Relaxed structures from a DFT study of a free-standing (001) film of 8 cation layers cut from monoclinic (P21/c) HfO2; with 2 × (O replaced by 2 F) on each face per 26 Å² cell

They can include metastable forms, forms that only their symmetry keeps from distorting, and reference structures, such as a clean host or a free molecule. Many lattices were held, and may come from another functional. Learned potentials proposed many of the starting structures, and made any amorphous part.

A film (8 F, 16 Hf and 28 O atoms), relaxed in r2SCAN+rVV10:
52
Lattice="5.0868 0 0 0 5.1829 0 0 0 36.3" pbc="T T F"
F 2.342 0.612 7
F 4.032 3.775 7.903
F 4.638 1.277 8.022
Hf 2.987 0.249 8.737
F 1.25 4.335 8.825
Hf 0.047 2.76 9.359
O 1.826 1.76 9.519
O 3.585 3.954 10.311
O 4.113 1.271 10.466
O 0.771 3.385 11.24
Hf 2.531 2.371 11.454
Hf 4.709 4.962 11.897
O 1.385 0.803 12.117
O 3.147 3.827 12.886
O 3.665 1.33 13.059
O 0.342 4.36 13.818
Hf 2.091 0.207 14.044
Hf 4.291 2.798 14.485
O 0.956 1.77 14.711
O 2.724 3.927 15.467
O 3.238 1.244 15.653
O 5.006 3.4 16.409
Hf 1.671 2.371 16.637
Hf 3.868 4.963 17.073
O 0.534 0.808 17.301
O 2.302 3.836 18.056
O 2.816 1.337 18.244
O 4.583 4.364 18.999
Hf 1.249 0.21 19.227
Hf 3.446 2.801 19.663
O 0.111 1.773 19.891
O 1.879 3.929 20.647
O 2.393 1.245 20.833
O 4.161 3.402 21.589
Hf 0.827 2.374 21.815
Hf 3.026 4.966 22.256
O 4.776 0.811 22.482
O 1.452 3.842 23.241
O 1.97 1.345 23.414
O 3.732 4.37 24.183
Hf 0.409 0.21 24.403
Hf 2.587 2.801 24.846
O 4.348 1.788 25.058
O 1.004 3.901 25.834
O 1.533 1.218 25.989
O 3.291 3.411 26.781
Hf 5.071 2.412 26.94
F 3.868 0.835 27.471
Hf 2.13 4.923 27.562
F 0.481 3.893 28.279
F 1.083 1.395 28.396
F 2.777 4.563 29.3
